Relaxed structures from a DFT study of an O vacancy near the interface of orthorhombic Hf0.5Zr0.5O2(100) on amorphous SiO2

They can include metastable forms and reference structures, such as a clean host or a free molecule. Learned potentials proposed many of the starting structures, and made any amorphous part.

A periodic cell (Hf50O347Si74Zr50), relaxed in HSE06:
521
Lattice="11.3553 11.343 0 -11.2586 11.343 0 0 0 25.8547" pbc="T T T"
O -1.591 7.96 -0.003
O -1.564 19.322 0.042
O 2.894 5.984 0.141
O -0.096 10.243 0.062
O -0.044 21.587 0.073
O -6.324 7.629 0.218
O 4.962 7.649 0.236
O -4.011 8.835 0.231
O -4.494 12.392 0.2
O 6.791 12.412 0.223
O 2.94 17.337 0.156
O 0.377 6.771 0.298
O 7.275 8.843 0.262
O -1.932 13.22 0.272
O 9.365 13.246 0.322
O 0.408 18.128 0.322
O -8.838 10.916 0.365
O 2.463 10.91 0.385
O -6.344 15.464 0.427
O 4.931 15.462 0.435
Zr -2.17 4.124 0.986
Hf 1.118 4.975 0.979
Hf -7.731 9.275 1.024
Zr -8.833 13.172 0.959
Zr 2.466 13.175 0.965
Zr -2.135 15.461 0.965
Hf 1.151 16.321 0.973
Hf 3.567 9.282 1.061
Zr 0.007 8.575 1.195
Zr 0.041 19.927 1.227
Zr 4.659 5.837 1.294
Zr -4.453 10.661 1.286
Zr 6.842 10.681 1.306
Zr 4.705 17.183 1.305
Hf -3.062 7.385 1.386
Hf -0.787 11.942 1.446
Hf -5.326 14.113 1.386
Hf 5.96 14.129 1.407
Hf -3.029 18.736 1.419
Hf 10.518 11.945 1.459
O -2.498 10.746 1.756
O 8.8 10.753 1.765
O -7.006 12.949 1.787
O 4.29 12.953 1.797
O -0.371 3.709 1.87
O -4.697 6.193 1.87
O 1.875 8.443 1.893
O -0.34 15.053 1.856
O -4.663 17.543 1.883
O 1.925 19.808 1.879
O -5.993 10.085 2.384
O 5.326 10.087 2.424
O -3.553 14.661 2.445
O 0.943 1.087 2.475
O 2.045 3.391 2.463
O -1.389 7.922 2.549
O 0.992 12.432 2.466
O 2.069 14.749 2.458
O 7.752 14.666 2.469
O -2.398 5.608 2.59
O -7.135 7.904 2.63
O -2.362 16.954 2.6
O -1.352 19.273 2.581
O 3.215 5.579 2.651
O 4.17 7.915 2.671
O -0.259 10.222 2.697
O 3.255 16.928 2.659
O -0.225 21.574 2.709
O -4.778 12.357 2.784
O 6.524 12.367 2.775
O 0.726 6.152 2.929
O -3.811 8.717 2.917
O 0.763 17.512 2.934
O 7.495 8.704 2.964
O 3.025 10.739 3.039
O -8.291 10.751 3.04
O -5.944 15.38 3.02
O 5.353 15.395 3.023
O -1.495 1.627 3.126
O -1.452 12.971 3.11
Zr 0.282 2.845 3.633
Zr 2.444 7.328 3.626
Zr -6.677 11.839 3.607
Zr 4.645 11.848 3.632
Zr 0.314 14.19 3.63
Zr 2.487 18.681 3.612
Zr -4.228 5.114 3.66
Zr -2.016 9.688 3.718
Zr 9.275 9.698 3.742
Zr -4.181 16.454 3.669
Hf -5.643 8.591 3.934
Hf 3.465 4.078 4.028
Hf -0.974 6.295 4.019
Hf 5.664 8.596 3.98
Hf -10.048 10.887 4
Hf 1.272 10.882 3.993
Hf -3.29 13.151 4.048
Hf 8.012 13.157 4.042
Hf 3.484 15.427 4.03
Hf -0.937 17.65 4.032
O -0.926 4.248 4.535
O -5.453 6.544 4.461
O 5.855 6.537 4.484
O 1.286 8.797 4.51
O -3.156 11.098 4.543
O 8.121 11.108 4.54
O -7.694 13.342 4.494
O 3.579 13.342 4.476
O -0.884 15.601 4.529
O 1.323 20.148 4.505
O -1.697 8.088 5.043
O -6.204 10.345 5.011
O 5.089 10.35 5.045
O 0.588 12.627 5.037
O 0.538 1.291 5.059
O 2.8 5.817 5.121
O -3.933 14.903 5.065
O 7.369 14.909 5.076
O 2.824 17.173 5.122
O -1.662 19.449 5.069
O 1.716 3.553 5.235
O -2.8 5.816 5.207
O -7.343 8.093 5.223
O 1.753 14.901 5.245
O -2.76 17.176 5.233
O 3.978 8.085 5.281
O -0.563 10.376 5.288
O -0.513 21.73 5.293
O -4.974 12.62 5.438
O 6.271 12.643 5.36
O -4.293 8.82 5.609
O 0.235 6.538 5.707
O 6.995 8.832 5.672
O -8.798 11.114 5.713
O 2.507 11.098 5.72
O -2.029 13.385 5.75
O -6.535 15.606 5.74
O 4.752 15.616 5.717
O 0.262 17.893 5.719
O 9.251 13.376 5.766
Zr -2.173 4.081 6.303
Zr 4.614 6.35 6.29
Zr 0.114 8.632 6.278
Zr -4.398 10.835 6.287
Zr 6.88 10.898 6.305
Zr 2.384 13.15 6.295
Zr -8.915 13.157 6.297
Zr -2.121 15.431 6.309
Zr 4.65 17.699 6.267
Zr 0.147 19.988 6.287
Hf -3.142 7.419 6.57
Hf -7.632 9.692 6.578
Hf 3.679 9.693 6.632
Hf -0.857 11.987 6.621
Hf 10.442 11.985 6.642
Hf -3.1 18.792 6.601
Hf 1.411 5.144 6.652
Hf -5.374 14.215 6.712
Hf 5.926 14.233 6.672
Hf 1.439 16.498 6.667
O -4.846 6.239 7.086
O 1.955 8.576 7.149
O -4.795 17.605 7.116
O 2.005 19.936 7.118
O -0.329 4.018 7.182
O -2.609 10.903 7.224
O 8.704 10.853 7.175
O -7.108 13.103 7.23
O 4.201 13.109 7.201
O -0.279 15.351 7.179
O 0.865 1.164 7.641
O -1.369 7.945 7.624
O -5.89 10.261 7.638
O 0.906 12.49 7.606
O -1.335 19.333 7.647
O 3.188 5.678 7.7
O 5.435 10.256 7.671
O -3.6 14.791 7.706
O 7.699 14.792 7.723
O 3.226 17.032 7.701
O -2.5 5.698 7.831
O -6.985 7.993 7.786
O -0.256 10.226 7.847
O 2.044 3.414 7.921
O 4.309 8.001 7.883
O -2.437 17.063 7.85
O -0.203 21.598 7.862
O 6.585 12.534 7.985
O 2.066 14.767 7.953
O -4.771 12.555 8.146
O -3.753 8.62 8.2
O 0.821 6.274 8.34
O 7.552 8.587 8.332
O 0.842 17.663 8.331
O -1.513 1.776 8.429
O -8.219 10.827 8.375
O 3.096 10.847 8.38
O -1.444 13.153 8.41
O 5.321 15.329 8.425
O -5.974 15.349 8.462
Zr 0.215 2.906 8.941
Zr -4.337 5.231 8.9
Zr 2.559 7.44 8.896
Zr -2.062 9.725 8.896
Zr 9.24 9.778 8.912
Zr -4.268 16.611 8.899
Zr 2.586 18.838 8.858
Zr -6.558 11.96 9.009
Zr 4.823 12.008 8.978
Zr 0.266 14.259 8.959
Hf -1.024 6.383 9.163
Hf -5.581 8.732 9.205
Hf 1.248 10.833 9.162
Hf -10.066 10.884 9.208
Hf -0.996 17.82 9.188
Hf 3.456 4.06 9.348
Hf 5.743 8.733 9.311
Hf -3.248 13.254 9.373
Hf 8.002 13.289 9.36
Hf 3.504 15.436 9.358
O -5.541 6.656 9.646
O 1.275 20.159 9.649
O 5.744 6.634 9.703
O 1.282 8.779 9.665
O -0.993 4.343 9.839
O -0.848 15.775 9.828
O 8.246 11.289 9.917
O -2.85 11.307 10.019
O 3.637 13.366 10.013
O 0.715 12.58 10.115
O -7.639 13.362 10.064
O 0.591 1.284 10.191
O -1.593 8.12 10.186
O -1.607 19.542 10.239
O 2.808 5.835 10.288
O -6.028 10.47 10.271
O 5.196 10.499 10.267
O -3.851 15.068 10.34
O 2.802 17.232 10.264
O -2.849 5.981 10.383
O -7.379 8.239 10.384
O -0.527 10.355 10.395
O 7.378 15.083 10.418
O -2.791 17.356 10.404
O -0.534 21.782 10.415
O 1.589 3.589 10.519
O 3.94 8.236 10.567
O 6.259 12.841 10.624
O 1.709 14.925 10.638
O -4.035 9.001 10.681
O -4.864 12.748 10.913
O 0.1 6.52 11.01
O 7.062 8.993 10.958
O 4.751 15.769 11.05
O 0.142 17.967 11.034
O -9.044 10.941 11.08
O 2.321 10.89 11.118
O -1.965 13.63 11.105
O -6.544 15.685 11.141
O -2.158 2.23 11.187
Zr 0.21 8.644 11.45
Zr 4.507 17.901 11.398
Zr -2.226 4.292 11.512
Zr 4.492 6.465 11.49
Zr 2.271 12.924 11.514
Zr -2.119 15.675 11.478
Zr 0.243 20.079 11.465
Zr -9.124 13.042 11.593
Hf -2.964 7.583 11.72
Zr -4.407 10.739 11.746
Zr 6.803 11.022 11.672
Hf -1.205 11.805 11.651
Hf 10.158 11.841 11.755
Hf -2.968 18.952 11.841
Hf 1.32 5.201 11.889
Hf -5.198 14.454 11.921
Hf 1.353 16.661 11.859
O -4.905 6.661 12.099
Hf 5.952 14.461 12.084
O 6.434 6.431 12.155
O 1.889 8.314 12.307
Hf 3.42 9.578 12.337
O 1.954 19.811 12.318
Hf -7.982 9.828 12.528
O -0.333 15.399 12.524
O -0.483 3.995 12.625
O 8.526 11.148 12.558
O 0.377 12.879 12.604
O 0.317 1.601 12.73
O -2.828 11.382 12.654
O 2.428 3.33 12.948
O 3.058 5.901 12.902
O -1.396 8.249 12.852
O 3.133 17.317 12.854
O -1.314 19.603 12.88
O -2.518 5.927 12.968
O -0.337 10.398 12.963
O 3.558 12.345 12.966
O -2.414 17.203 12.985
O -0.219 21.738 13.014
O -6.661 8.103 13.073
O 5.239 10.451 13.105
O -8.05 12.02 13.069
O 6.182 12.686 13.128
O -3.985 4.043 13.223
O 4.689 7.81 13.198
O -4.048 8.753 13.2
O -5.93 10.843 13.16
O -3.717 15.192 13.16
O 1.973 14.683 13.276
Si -5.159 7.63 13.43
O -5.98 13.53 13.436
Si 0.368 14.26 13.414
Si 6.17 7.282 13.577
O 7.364 8.311 13.556
O 4.577 14.787 13.554
Si 0.002 2.881 13.733
O 0.792 5.919 13.719
Si 4.902 11.912 13.78
O 0.917 17.259 13.769
Si -6.636 12.14 13.88
Si -0.954 9.33 14.013
Si -3.56 5.386 14.102
Si -3.392 16.523 14.108
Si -0.884 20.668 14.051
O 2.753 9.878 14.205
Si 2.249 6.144 14.345
Si 2.379 17.528 14.346
O -8.561 9.893 14.401
Si 3.233 14.885 14.392
O -4.725 6.491 14.537
Si 2.05 3.416 14.565
O -4.73 17.369 14.588
O -1.115 2.282 14.748
O 0.322 8.753 14.8
O -0.203 14.057 14.86
O 0.369 20.058 14.855
O -2.11 9.617 15.113
O 9.224 9.634 15.147
O 2.575 4.81 15.219
O 2.529 7.45 15.229
Si 1.89 8.95 15.186
O 2.991 16.272 15.168
O 2.602 18.802 15.289
Si 1.908 20.271 15.313
O 4.844 12.073 15.406
O -2.766 5.109 15.476
O -6.622 12.096 15.512
O -8.618 13.615 15.526
O 2.91 13.724 15.475
O -2.542 16.311 15.459
O 0.124 0.207 15.984
O 0.364 11.673 15.999
Si -0.668 1.601 16.161
Si -0.248 13.147 16.192
Si 4.153 13.206 16.365
Si -7.325 13.266 16.41
O -1.816 18.702 16.42
O -1.829 7.407 16.453
O -1.816 12.983 16.545
O 5.084 14.544 16.521
Si -2.117 8.994 16.626
O -6.387 14.592 16.562
Si -2.105 20.287 16.627
Si -1.989 5.83 16.713
O 1.769 9.584 16.693
Si -1.894 17.122 16.713
O 1.739 20.891 16.814
O 9.306 12.629 16.915
O 0.239 2.636 17.037
O -0.603 5.046 16.985
O -0.491 16.401 17.079
Si 0.535 10.524 17.151
Si 0.476 21.826 17.2
O 0.518 14 17.329
O -3.894 14.402 17.268
O 7.707 9.145 17.388
O -3.542 9.193 17.425
O -0.874 9.719 17.382
O 7.486 14.449 17.408
O -0.89 20.967 17.47
Si -5.335 14.944 17.736
Si -2.652 13.545 17.806
Si 6.02 15 17.755
O -7.725 12.824 17.925
O 3.721 12.758 17.866
Si -0.325 3.81 18.009
O -2.727 5.612 18.113
Si 8.604 13.512 18.061
Si -0.253 15.179 18.128
O -5.246 16.512 18.148
O 6.088 16.585 18.107
O -2.714 16.912 18.069
O 0.85 11.33 18.521
O -10.558 11.383 18.512
O -1.624 3.132 18.723
O -3.215 12.303 18.655
O -1.631 14.481 18.657
Si -4.265 8.949 18.891
Si 7.014 8.909 18.863
Si -4.028 5.856 18.997
O -5.77 14.104 19.047
Si -3.993 17.15 18.987
O 7.917 12.465 19.056
O 5.49 14.217 19.055
O 0.656 4.301 19.185
O -5.882 9.049 19.177
O 5.406 9.07 19.166
O -4.002 7.423 19.308
O 7.245 7.377 19.27
Si 4.248 13.237 19.344
Si -7.07 13.204 19.367
O 0.615 15.673 19.369
O 1.216 6.866 19.63
O 1.251 18.249 19.693
O 7.753 9.925 19.872
O -3.585 10.008 19.902
O 0.515 9.346 20.044
Si 0.271 10.923 19.975
Si -2.85 11.439 19.964
Si 0.304 22.315 19.995
O -1.283 11.225 20.06
O 10.001 11.239 20.093
Si 8.421 11.362 20.119
O -6.596 11.871 20.121
O 0.607 20.75 20.073
O 4.763 11.952 20.151
Si 1.117 5.384 20.281
O -3.93 5.058 20.386
O -8.244 8.67 20.415
O 3.037 8.674 20.382
O 3.253 14.007 20.382
O -3.845 16.4 20.403
Si 1.151 16.784 20.378
Si 1.498 8.19 20.527
O -7.995 13.983 20.456
Si -6.641 8.767 20.607
Si 4.636 8.799 20.591
Si 1.561 19.578 20.571
O 2.585 5.069 20.847
O 2.634 16.447 20.89
O 0.958 11.733 21.171
O -10.344 11.8 21.169
O -6.23 15.737 21.237
O -3.282 12.273 21.253
O 5.061 15.665 21.267
Si 3.522 3.919 21.443
O -6.107 7.429 21.353
O 5.18 7.477 21.354
Si 3.535 15.242 21.431
O 8.018 11.94 21.543
O 0.17 5.459 21.606
O -6.285 9.923 21.687
O 4.977 9.962 21.669
Si -6.608 11.494 21.699
Si 4.687 11.537 21.718
Si 6.589 15.904 21.67
Si -4.714 15.972 21.692
O 0.206 16.87 21.692
O 1.016 7.885 22.044
O 7.261 14.515 22.134
O 1.073 19.298 22.094
O 3.251 11.803 22.341
O -4.095 14.608 22.269
O -8.035 11.747 22.356
Si -4.054 13.012 22.428
O -5.535 12.377 22.522
Si 7.243 12.948 22.495
Si -9.6 11.991 22.577
Si 1.681 11.975 22.577
O 5.729 12.401 22.602
O -4.805 5.712 22.816
Si 0.447 6.554 22.787
O -4.758 17.14 22.816
Si 0.489 17.977 22.845
Si -5.822 6.979 22.886
Si 5.466 7.044 22.889
O 3.304 3.705 23.039
O 3.297 15.006 23.018
O 1.371 2.12 23.181
O 1.355 13.439 23.185
O -0.897 6.689 23.67
O 4.099 6.688 23.653
O -5.106 8.173 23.739
O -10.094 10.912 23.692
O 1.233 10.885 23.697
O 4.162 17.985 23.654
O -0.859 18.118 23.713
O 1.629 6.2 23.818
O 6.171 8.238 23.752
O -3.211 12.75 23.789
O 1.673 17.575 23.849
O 8.096 12.812 23.857
Si 2.483 2.849 24.148
Si 2.478 14.171 24.142
Si 2.826 6.929 24.654
Si 2.9 18.267 24.66
O -7.954 13.085 24.969
O 3.307 13.069 24.962
O 2.759 19.799 25.148
O 2.67 8.453 25.17
Si -5.393 8.655 25.237
Si -1.088 6.416 25.273
Si 5.895 8.68 25.264
Si -10.162 11.086 25.281
Si 1.153 11.078 25.282
Si -3.323 13.239 25.299
Si -1.059 17.786 25.3
Si 7.97 13.271 25.36
O 1.864 3.565 25.52
O 1.887 14.912 25.512
O -0.602 4.782 25.567
O -6.064 10.079 25.621
O -0.568 16.147 25.555
O 5.225 10.101 25.659
O -3.808 14.736 25.672
O 7.482 14.766 25.722
O 0.595 1.206 25.809
O -2.64 5.879 25.829
O 0.647 12.541 25.803
O -2.607 17.236 25.845
